Relaxed structures from a DFT study of Cu on Cd's site at the coherent twin boundary on (111) in CdTe (F-43m)

They can include metastable forms and reference structures, such as a clean host or a free molecule. Learned potentials proposed many of the starting structures, and made any amorphous part.

A guest at one site (Cd119CuTe120, charge -1), relaxed in r2SCAN:
240
Lattice="13.9106 -8.0313 0 0 16.0625 0 0 0 37.8799" pbc="T T T"
Cd 6.956 -4.014 0.016
Cd 11.601 -4.02 0.035
Cd 0.004 0.002 0.028
Cd 4.634 0.002 0.028
Cd 9.273 -0.001 0.015
Cd 2.319 4.013 0.027
Cd 6.948 4.011 0.036
Cd 11.592 4.017 0.016
Cd 0.002 8.031 0.016
Cd 4.636 8.032 0.015
Cd 9.275 8.03 0.016
Cd 2.319 12.057 0.036
Te 6.957 -4.015 2.846
Te 9.274 -0.002 2.846
Te 11.591 4.016 2.846
Te 0.002 8.031 2.846
Te 4.637 8.032 2.846
Te 9.275 8.03 2.846
Te 11.616 -4.029 2.865
Te 0.012 0.006 2.851
Te 4.626 0.006 2.852
Te 2.319 4.003 2.851
Te 6.933 4.002 2.866
Te 2.319 12.072 2.866
Cd 9.28 -5.35 3.798
Cd 6.942 -1.331 3.798
Cd 11.592 -1.345 3.798
Cd 9.269 2.68 3.799
Cd 2.32 6.677 3.798
Cd 6.957 6.686 3.798
Cd 11.607 6.7 3.798
Cd 0.006 10.711 3.799
Cd 4.632 10.71 3.799
Cd 2.319 -1.32 3.893
Cd 0.019 2.666 3.893
Cd 4.619 2.667 3.892
Te 9.3 -5.366 6.631
Te 11.616 -1.355 6.631
Te 6.947 -1.334 6.627
Te 9.248 2.664 6.632
Te 2.319 6.682 6.628
Te 6.933 6.676 6.631
Te 11.602 6.696 6.628
Te 0.003 10.736 6.632
Te 4.635 10.736 6.632
Te 2.319 -1.123 6.696
Te 0.188 2.568 6.695
Te 4.451 2.569 6.695
Cd 11.688 -6.658 7.532
Cd 4.559 -2.611 7.534
Cd 6.86 1.372 7.534
Cd 0.018 5.253 7.533
Cd 4.62 5.254 7.534
Cd 9.279 5.355 7.55
Cd 0.079 13.45 7.535
Cd 9.271 -2.675 7.55
Cu 2.32 1.339 7.563
Cd 11.593 1.338 7.553
Cd 2.319 9.364 7.55
Cd 6.956 9.369 7.553
Te 2.319 1.338 10.182
Te 11.607 -6.685 10.396
Te 4.623 -2.67 10.397
Te 9.271 -2.677 10.404
Te 6.941 1.346 10.398
Te 11.593 1.338 10.406
Te 0 5.337 10.396
Te 4.637 5.336 10.397
Te 9.276 5.355 10.404
Te 2.319 9.366 10.404
Te 6.956 9.369 10.406
Te 0.015 13.393 10.398
Cd 9.287 -5.361 11.33
Cd 6.943 -1.333 11.32
Cd 11.603 -1.348 11.33
Cd 2.319 -1.247 11.294
Cd 0.08 2.63 11.293
Cd 4.557 2.63 11.293
Cd 9.262 2.671 11.331
Cd 2.319 6.677 11.32
Cd 6.945 6.683 11.331
Cd 11.604 6.7 11.32
Cd 0.003 10.721 11.33
Cd 4.635 10.721 11.331
Te 9.276 -5.355 14.183
Te 2.319 -1.327 14.158
Te 6.953 -1.338 14.178
Te 11.594 -1.341 14.183
Te 0.011 2.67 14.157
Te 4.627 2.67 14.157
Te 9.272 2.676 14.183
Te 2.318 6.688 14.178
Te 6.954 6.691 14.183
Te 11.595 6.694 14.177
Te 0.001 10.71 14.183
Te 4.636 10.709 14.183
Cd 6.957 -4.013 15.118
Cd 11.608 -4.025 15.105
Cd 0.006 0.003 15.116
Cd 4.632 0.002 15.117
Cd 9.273 -0.003 15.117
Cd 2.319 4.008 15.116
Cd 6.94 4.006 15.105
Cd 11.591 4.018 15.118
Cd 0.004 8.03 15.118
Cd 4.633 8.03 15.118
Cd 9.276 8.028 15.118
Cd 2.318 12.064 15.106
Te 6.956 -4.016 17.97
Te 11.596 -4.018 17.96
Te 0 -0.001 17.968
Te 4.637 -0.001 17.969
Te 9.274 -0.002 17.97
Te 2.319 4.014 17.968
Te 6.952 4.013 17.961
Te 11.592 4.016 17.97
Te 0.001 8.031 17.97
Te 4.636 8.03 17.97
Te 9.274 8.03 17.97
Te 2.319 12.05 17.962
Cd 11.593 -6.693 18.911
Cd 4.636 -2.678 18.912
Cd 9.278 -2.681 18.908
Cd 2.319 1.337 18.912
Cd 6.955 1.338 18.911
Cd 11.592 1.338 18.911
Cd 0 5.352 18.91
Cd 4.637 5.352 18.911
Cd 9.269 5.351 18.909
Cd 2.318 9.374 18.909
Cd 6.955 9.369 18.911
Cd 0.001 13.385 18.911
Te 11.592 -6.693 21.759
Te 4.637 -2.678 21.76
Te 9.275 -2.678 21.758
Te 2.318 1.338 21.76
Te 6.956 1.338 21.76
Te 11.592 1.339 21.76
Te 0 5.354 21.759
Te 4.637 5.353 21.76
Te 9.272 5.353 21.758
Te 2.318 9.371 21.758
Te 6.955 9.369 21.76
Te 0 13.385 21.76
Cd 9.273 -5.355 22.707
Cd 2.318 -1.339 22.708
Cd 6.956 -1.34 22.705
Cd 11.592 -1.339 22.707
Cd 0 2.677 22.707
Cd 4.637 2.676 22.708
Cd 9.274 2.677 22.708
Cd 2.318 6.693 22.705
Cd 6.955 6.692 22.708
Cd 11.591 6.692 22.705
Cd 0 10.708 22.708
Cd 4.637 10.708 22.708
Te 2.318 6.693 25.55
Te 11.591 6.693 25.55
Te 9.273 -5.354 25.551
Te 2.318 -1.338 25.552
Te 6.956 -1.339 25.55
Te 11.592 -1.338 25.551
Te 0 2.677 25.551
Te 4.636 2.677 25.552
Te 9.274 2.677 25.552
Te 6.955 6.693 25.552
Te -0.001 10.709 25.552
Te 4.637 10.708 25.552
Cd 6.955 -4.015 26.508
Cd 11.592 -4.015 26.506
Cd -0.001 0 26.507
Cd 4.637 -0.001 26.507
Cd 9.273 0 26.508
Cd 2.318 4.017 26.507
Cd 6.955 4.016 26.507
Cd 11.592 4.016 26.508
Cd 0 8.031 26.508
Cd 4.636 8.031 26.508
Cd 9.274 8.031 26.508
Cd 2.318 12.047 26.508
Te 6.955 -4.013 29.354
Te 11.591 -4.014 29.351
Te -0.001 0.001 29.353
Te 4.637 0.001 29.353
Te 9.273 0.002 29.353
Te 2.318 4.018 29.352
Te 6.955 4.018 29.352
Te 11.592 4.018 29.354
Te 0 8.032 29.353
Te 4.636 8.032 29.354
Te 9.274 8.033 29.353
Te 2.318 12.048 29.353
Cd 9.273 -5.352 30.309
Cd 2.318 -1.337 30.308
Cd 6.955 -1.337 30.313
Cd 11.591 -1.337 30.309
Cd 0 2.679 30.307
Cd 4.637 2.679 30.308
Cd 9.273 2.679 30.309
Cd 2.318 6.695 30.313
Cd 6.956 6.695 30.31
Cd 11.591 6.694 30.312
Cd 0 10.71 30.31
Cd 4.637 10.71 30.31
Te 9.274 -5.352 33.145
Te 2.318 -1.337 33.144
Te 6.956 -1.338 33.149
Te 11.592 -1.337 33.145
Te -0.001 2.679 33.143
Te 4.637 2.679 33.144
Te 9.273 2.679 33.145
Te 2.318 6.696 33.148
Te 6.956 6.694 33.145
Te 11.591 6.693 33.148
Te 0 10.71 33.146
Te 4.636 10.71 33.146
Cd 11.593 -6.691 34.106
Cd 4.636 -2.676 34.107
Cd 9.275 -2.677 34.109
Cd 2.318 1.34 34.102
Cd 6.955 1.341 34.106
Cd 11.592 1.34 34.103
Cd 0 5.355 34.106
Cd 4.637 5.355 34.106
Cd 9.272 5.354 34.11
Cd 2.318 9.373 34.11
Cd 6.956 9.371 34.103
Cd 0.001 13.387 34.106
Te 11.594 -6.693 36.938
Te 4.637 -2.675 36.939
Te 9.281 -2.681 36.942
Te 2.319 1.339 36.933
Te 6.954 1.338 36.938
Te 11.593 1.338 36.935
Te 9.267 5.35 36.943
Te 0.002 5.353 36.938
Te 4.636 5.353 36.938
Te 2.319 9.379 36.943
Te 6.956 9.37 36.935
Te 0.001 13.387 36.939

A guest at one site (Cd119CuTe120, charge -1), relaxed in r2SCAN:
240
Lattice="13.9106 -8.0313 0 0 16.0625 0 0 0 37.8799" pbc="T T T"
Cd 6.956 -4.014 0.015
Cd 11.594 -4.017 0.015
Cd 0.001 0 0.012
Cd 4.637 -0.002 0.009
Cd 9.273 0 0.012
Cd 2.317 4.017 0.009
Cd 6.957 4.017 0.009
Cd 11.591 4.015 0.015
Cd 0.002 8.031 0.015
Cd 4.637 8.031 0.012
Cd 9.272 8.031 0.015
Cd 2.318 12.049 0.015
Te 6.956 -4.009 2.848
Te 11.597 -4.019 2.848
Te 0 0 2.844
Te 4.637 0 2.839
Te 9.274 0 2.844
Te 2.318 4.016 2.839
Te 6.955 4.016 2.839
Te 11.587 4.012 2.848
Te 0.006 8.029 2.848
Te 4.637 8.031 2.844
Te 9.268 8.029 2.848
Te 2.318 12.053 2.848
Cd 9.274 -5.354 3.803
Cd 2.32 -1.33 3.816
Cd 6.954 -1.33 3.817
Cd 11.593 -1.339 3.801
Cd 0.008 2.675 3.816
Cd 4.637 2.677 3.806
Cd 9.266 2.675 3.816
Cd 2.325 6.687 3.816
Cd 6.949 6.687 3.816
Cd 11.591 6.692 3.801
Cd 0 10.708 3.803
Cd 4.637 10.71 3.801
Te 9.274 -5.354 6.634
Te 2.321 -1.316 6.645
Te 6.954 -1.316 6.645
Te 11.596 -1.34 6.632
Te 0.02 2.668 6.645
Te 4.637 2.677 6.621
Te 9.254 2.668 6.645
Te 2.337 6.68 6.645
Te 6.937 6.68 6.645
Te 11.589 6.691 6.632
Te 0 10.708 6.634
Te 4.637 10.712 6.632
Cd 11.601 -6.69 7.588
Cd 4.637 -2.67 7.594
Cd 9.267 -2.671 7.588
Cd 11.584 1.341 7.588
Cd 0.007 5.351 7.594
Cd 9.268 5.351 7.594
Cd 2.321 9.361 7.588
Cd 6.954 9.361 7.588
Cd 0.007 13.391 7.587
Cd 2.344 1.353 7.682
Cd 6.93 1.354 7.681
Cd 4.637 5.325 7.681
Te 11.617 -6.683 10.426
Te 4.637 -2.664 10.428
Te 9.253 -2.661 10.426
Te 11.567 1.348 10.426
Te 0.011 5.348 10.428
Te 9.263 5.348 10.428
Te 2.323 9.343 10.426
Te 6.951 9.343 10.426
Te 0.021 13.402 10.426
Te 2.507 1.447 10.491
Te 6.767 1.448 10.491
Te 4.637 5.136 10.491
Cd 9.274 -5.354 11.344
Cd 11.598 -1.343 11.344
Cd 2.33 -1.237 11.325
Cd 6.942 -1.236 11.325
Cd 0.095 2.637 11.325
Cd 9.179 2.637 11.325
Cd 2.401 6.63 11.325
Cd 6.873 6.631 11.325
Cd 11.586 6.689 11.344
Cd 0 10.708 11.344
Cd 4.637 10.716 11.344
Cu 4.637 2.677 11.365
Te 4.637 2.677 13.968
Te 9.274 -5.354 14.191
Te 2.33 -1.328 14.182
Te 6.944 -1.328 14.182
Te 11.589 -1.337 14.192
Te 0.014 2.682 14.182
Te 9.259 2.681 14.182
Te 2.322 6.678 14.182
Te 6.952 6.678 14.182
Te 11.596 6.695 14.192
Te 0 10.708 14.19
Te 4.637 10.704 14.192
Cd 6.953 -4.001 15.113
Cd 11.606 -4.021 15.113
Cd 0.013 0.007 15.115
Cd 9.261 0.007 15.115
Cd 4.637 0.092 15.073
Cd 2.398 3.969 15.073
Cd 6.876 3.97 15.074
Cd 11.578 4.01 15.113
Cd 0.012 8.022 15.113
Cd 4.637 8.017 15.114
Cd 9.262 8.022 15.113
Cd 2.32 12.061 15.113
Te 4.637 0.011 17.94
Te 2.328 4.01 17.94
Te 6.946 4.01 17.94
Te 6.955 -4.014 17.968
Te 11.594 -4.017 17.968
Te 0.003 0.002 17.97
Te 9.271 0.001 17.97
Te 11.59 4.015 17.967
Te 0.002 8.03 17.967
Te 4.637 8.028 17.97
Te 9.272 8.03 17.968
Te 2.319 12.049 17.967
Cd 4.637 -2.66 18.891
Cd 9.275 -2.676 18.905
Cd 2.326 1.343 18.902
Cd 6.947 1.343 18.902
Cd 11.592 1.336 18.905
Cd 0.015 5.345 18.891
Cd 4.637 5.345 18.902
Cd 9.259 5.345 18.891
Cd 13.909 5.356 18.905
Cd 2.32 9.37 18.904
Cd 6.953 9.37 18.905
Cd 11.592 9.368 18.905
Te 4.637 -2.673 21.747
Te 0.003 5.352 21.747
Te 9.27 5.352 21.746
Te 11.592 -6.693 21.757
Te 9.274 -2.677 21.757
Te 2.319 1.339 21.754
Te 6.954 1.339 21.754
Te 11.593 1.338 21.757
Te 4.637 5.353 21.754
Te 2.319 9.37 21.757
Te 6.955 9.37 21.757
Te -0.001 13.385 21.757
Cd 9.274 -5.354 22.699
Cd 2.319 -1.338 22.696
Cd 6.954 -1.338 22.697
Cd 11.596 -1.341 22.695
Cd 0.001 2.677 22.697
Cd 4.637 2.677 22.699
Cd 9.273 2.677 22.696
Cd 2.318 6.691 22.696
Cd 6.955 6.691 22.696
Cd 11.587 6.69 22.695
Cd 0 10.708 22.699
Cd 4.637 10.713 22.695
Te 9.274 -5.354 25.547
Te 2.319 -1.339 25.545
Te 6.955 -1.339 25.545
Te 11.593 -1.339 25.544
Te 0 2.677 25.545
Te 4.637 2.677 25.547
Te 9.274 2.677 25.545
Te 2.318 6.692 25.545
Te 6.955 6.692 25.545
Te 11.591 6.692 25.544
Te 0 10.708 25.547
Te 4.637 10.71 25.544
Cd 6.955 -4.016 26.498
Cd 11.592 -4.016 26.498
Cd -0.001 -0.001 26.495
Cd 4.637 0 26.498
Cd 9.274 -0.001 26.495
Cd 2.318 4.016 26.498
Cd 6.955 4.016 26.498
Cd 11.592 4.015 26.498
Cd 0 8.031 26.498
Cd 4.637 8.032 26.495
Cd 9.273 8.031 26.498
Cd 2.318 12.047 26.498
Te 6.955 -4.016 29.347
Te 11.592 -4.016 29.348
Te 0 0 29.345
Te 4.637 -0.001 29.348
Te 9.274 0 29.345
Te 2.318 4.016 29.348
Te 6.956 4.016 29.347
Te 11.592 4.016 29.347
Te 0 8.031 29.347
Te 4.637 8.031 29.345
Te 9.274 8.031 29.347
Te 2.319 12.047 29.347
Cd 9.274 -5.354 30.3
Cd 2.318 -1.339 30.299
Cd 6.956 -1.339 30.299
Cd 11.592 -1.338 30.299
Cd 0 2.676 30.299
Cd 4.637 2.677 30.299
Cd 9.274 2.677 30.299
Cd 2.319 6.693 30.299
Cd 6.955 6.693 30.299
Cd 11.593 6.693 30.299
Cd 0 10.708 30.299
Cd 4.637 10.708 30.299
Te 9.274 -5.354 33.14
Te 2.318 -1.339 33.139
Te 6.956 -1.339 33.139
Te 11.591 -1.338 33.139
Te -0.001 2.677 33.139
Te 4.637 2.677 33.138
Te 9.274 2.677 33.139
Te 2.318 6.693 33.139
Te 6.955 6.693 33.139
Te 11.593 6.693 33.139
Te 0 10.708 33.14
Te 4.637 10.707 33.139
Cd 11.592 -6.693 34.097
Cd 4.637 -2.678 34.094
Cd 9.274 -2.677 34.097
Cd 2.318 1.338 34.094
Cd 6.955 1.339 34.094
Cd 11.593 1.339 34.097
Cd -0.001 5.355 34.094
Cd 4.637 5.354 34.094
Cd 9.274 5.355 34.094
Cd 2.318 9.37 34.097
Cd 6.956 9.37 34.097
Cd 0 13.385 34.097
Te 11.591 -6.693 36.933
Te 9.275 -2.678 36.934
Te 13.909 -2.676 36.93
Te 2.318 1.339 36.93
Te 6.955 1.339 36.93
Te 11.593 1.338 36.933
Te 4.637 5.354 36.93
Te 9.275 5.355 36.93
Te 2.318 9.371 36.933
Te 6.955 9.371 36.933
Te -0.001 13.385 36.933
Te 4.637 13.384 36.93

A guest at one site (Cd119CuTe120, charge -1), relaxed in r2SCAN:
240
Lattice="13.9106 -8.0313 0 0 16.0625 0 0 0 37.8799" pbc="T T T"
Cd 6.949 -4.013 0.011
Cd 11.597 -4.011 0.011
Cd 0.014 0.009 0.014
Cd 9.26 0.009 0.013
Cd 11.587 4.021 0.011
Cd -0.001 8.025 0.011
Cd 4.637 8.016 0.013
Cd 9.275 8.026 0.011
Cd 2.325 12.05 0.011
Cd 4.637 0.021 0.108
Cd 2.336 4.006 0.109
Cd 6.938 4.007 0.109
Te 6.952 -3.988 2.844
Te 11.617 -4.026 2.844
Te 0.01 0.007 2.843
Te 9.263 0.007 2.843
Te 11.567 4.005 2.844
Te 0.022 8.016 2.844
Te 4.637 8.02 2.843
Te 9.252 8.016 2.844
Te 2.321 12.074 2.844
Te 4.636 0.216 2.912
Te 2.505 3.908 2.913
Te 6.768 3.909 2.913
Cd 2.398 -1.275 3.743
Cd 6.875 -1.275 3.743
Cd 0.094 2.716 3.743
Cd 9.179 2.716 3.743
Cd 2.333 6.593 3.743
Cd 6.941 6.593 3.743
Cd 9.274 -5.353 3.763
Cd 11.586 -1.334 3.758
Cu 4.637 2.677 3.777
Cd 11.598 6.696 3.758
Cd 0 10.709 3.763
Cd 4.637 10.703 3.758
Te 4.637 2.678 6.386
Te 9.274 -5.353 6.61
Te 2.32 -1.323 6.601
Te 6.953 -1.323 6.601
Te 11.595 -1.34 6.607
Te 0.014 2.672 6.601
Te 9.26 2.672 6.601
Te 2.33 6.685 6.601
Te 6.944 6.685 6.601
Te 11.589 6.691 6.607
Te 0 10.709 6.61
Te 4.637 10.713 6.607
Cd 11.605 -6.688 7.537
Cd 4.637 -2.661 7.534
Cd 9.264 -2.667 7.537
Cd 11.579 1.343 7.537
Cd 2.398 1.385 7.496
Cd 6.876 1.386 7.496
Cd 0.013 5.348 7.533
Cd 4.637 5.263 7.496
Cd 9.261 5.347 7.534
Cd 2.322 9.358 7.537
Cd 6.952 9.357 7.537
Cd 0.01 13.396 7.537
Te 11.595 -6.691 10.396
Te 4.637 -2.678 10.394
Te 9.271 -2.675 10.396
Te 2.33 1.345 10.369
Te 6.944 1.345 10.369
Te 11.589 1.341 10.396
Te 4.637 5.341 10.369
Te -0.001 5.355 10.394
Te 9.275 5.355 10.394
Te 2.319 9.366 10.396
Te 6.955 9.367 10.396
Te 0.003 13.387 10.396
Cd 9.274 -5.354 11.332
Cd 2.323 -1.325 11.323
Cd 6.951 -1.325 11.323
Cd 11.592 -1.338 11.332
Cd 0.014 2.674 11.322
Cd 4.637 2.677 11.34
Cd 9.26 2.674 11.323
Cd 2.328 6.682 11.323
Cd 6.945 6.682 11.322
Cd 11.593 6.693 11.332
Cd 0 10.709 11.332
Cd 4.637 10.708 11.333
Te 9.274 -5.354 14.183
Te 2.319 -1.336 14.177
Te 6.955 -1.336 14.177
Te 11.592 -1.338 14.183
Te 0.003 2.676 14.177
Te 4.637 2.677 14.189
Te 9.271 2.676 14.177
Te 2.321 6.691 14.177
Te 6.953 6.691 14.177
Te 11.593 6.693 14.184
Te 0 10.708 14.183
Te 4.637 10.708 14.184
Cd 6.955 -4.012 15.122
Cd 11.596 -4.017 15.122
Cd 0.002 0.001 15.124
Cd 4.637 -0.001 15.127
Cd 9.273 0.001 15.125
Cd 2.318 4.016 15.126
Cd 6.957 4.016 15.126
Cd 11.589 4.014 15.122
Cd 0.003 8.029 15.122
Cd 4.637 8.029 15.125
Cd 9.271 8.029 15.122
Cd 2.319 12.05 15.122
Te 6.956 -4.015 17.972
Te 11.593 -4.016 17.971
Te 0.001 0 17.973
Te 4.637 -0.001 17.975
Te 9.274 0 17.973
Te 2.318 4.015 17.975
Te 6.956 4.015 17.975
Te 11.592 4.015 17.972
Te 0.001 8.03 17.972
Te 4.637 8.03 17.973
Te 9.273 8.03 17.971
Te 2.319 12.047 17.972
Cd 11.592 -6.693 18.919
Cd 4.637 -2.678 18.922
Cd 9.275 -2.678 18.919
Cd 2.319 1.338 18.921
Cd 6.956 1.338 18.921
Cd 11.593 1.338 18.919
Cd 0 5.354 18.922
Cd 4.637 5.353 18.921
Cd 9.275 5.354 18.922
Cd 2.319 9.37 18.919
Cd 6.956 9.37 18.919
Cd 0 13.385 18.919
Te 11.592 -6.694 21.764
Te 4.637 -2.678 21.767
Te 9.274 -2.678 21.764
Te 2.319 1.338 21.766
Te 6.956 1.338 21.766
Te 11.593 1.338 21.764
Te 0 5.353 21.766
Te 4.637 5.353 21.766
Te 9.274 5.353 21.766
Te 2.319 9.369 21.764
Te 6.956 9.369 21.764
Te 0 13.384 21.764
Cd 9.274 -5.355 22.717
Cd 2.318 -1.34 22.717
Cd 6.956 -1.34 22.717
Cd 11.592 -1.339 22.717
Cd 0 2.676 22.717
Cd 4.637 2.676 22.717
Cd 9.275 2.676 22.717
Cd 2.319 6.692 22.717
Cd 6.955 6.692 22.717
Cd 11.593 6.692 22.717
Cd 0 10.708 22.717
Cd 4.637 10.707 22.717
Te 9.274 -5.355 25.557
Te 2.318 -1.339 25.557
Te 6.956 -1.339 25.557
Te 11.592 -1.339 25.557
Te 0 2.675 25.557
Te 4.637 2.676 25.557
Te 9.274 2.675 25.557
Te 2.319 6.692 25.557
Te 6.955 6.692 25.557
Te 11.593 6.692 25.557
Te 0 10.708 25.557
Te 4.637 10.707 25.557
Cd 6.955 -4.016 26.517
Cd 11.593 -4.016 26.517
Cd 0 -0.001 26.52
Cd 4.637 -0.002 26.517
Cd 9.275 -0.001 26.52
Cd 2.318 4.015 26.517
Cd 6.956 4.015 26.517
Cd 11.592 4.015 26.517
Cd 0 8.03 26.517
Cd 4.637 8.031 26.52
Cd 9.274 8.03 26.517
Cd 2.319 12.046 26.517
Te 6.955 -4.015 29.358
Te 11.593 -4.016 29.358
Te 4.637 0 29.358
Te 9.276 -0.001 29.362
Te 2.319 4.015 29.358
Te 6.956 4.015 29.358
Te 11.592 4.015 29.358
Te 0.001 8.03 29.358
Te 4.637 8.033 29.362
Te 9.274 8.03 29.358
Te 13.909 8.03 29.362
Te 2.319 12.047 29.358
Cd 9.274 -5.354 30.317
Cd 2.319 -1.338 30.321
Cd 6.955 -1.338 30.321
Cd 11.595 -1.34 30.323
Cd 0.001 2.677 30.32
Cd 4.637 2.677 30.319
Cd 9.273 2.677 30.321
Cd 2.319 6.692 30.321
Cd 6.956 6.692 30.321
Cd 11.59 6.691 30.323
Cd 0 10.708 30.317
Cd 4.637 10.711 30.323
Te 9.274 -5.354 33.148
Te 4.637 2.677 33.149
Te 0 10.709 33.148
Te 2.318 -1.336 33.153
Te 6.955 -1.336 33.153
Te 11.6 -1.343 33.156
Te 0.002 2.676 33.152
Te 9.272 2.676 33.152
Te 2.321 6.692 33.152
Te 6.953 6.692 33.152
Te 11.584 6.688 33.156
Te 4.637 10.718 33.156
Cd 11.593 -6.694 34.109
Cd 4.637 -2.667 34.128
Cd 9.275 -2.676 34.109
Cd 2.321 1.341 34.123
Cd 6.953 1.341 34.123
Cd 11.592 1.337 34.109
Cd 0.009 5.349 34.128
Cd 9.265 5.349 34.128
Cd 4.637 5.351 34.123
Cd 2.32 9.37 34.109
Cd 6.954 9.37 34.109
Cd -0.001 13.387 34.109
Te 11.593 -6.694 36.939
Te 9.275 -2.675 36.939
Te 2.33 1.346 36.947
Te 6.944 1.346 36.947
Te 11.591 1.338 36.939
Te 4.637 5.342 36.947
Te 2.32 9.371 36.939
Te 6.954 9.371 36.939
Te -0.001 13.387 36.939
Te 4.637 -2.649 36.959
Te 0.024 5.341 36.958
Te 9.25 5.341 36.958
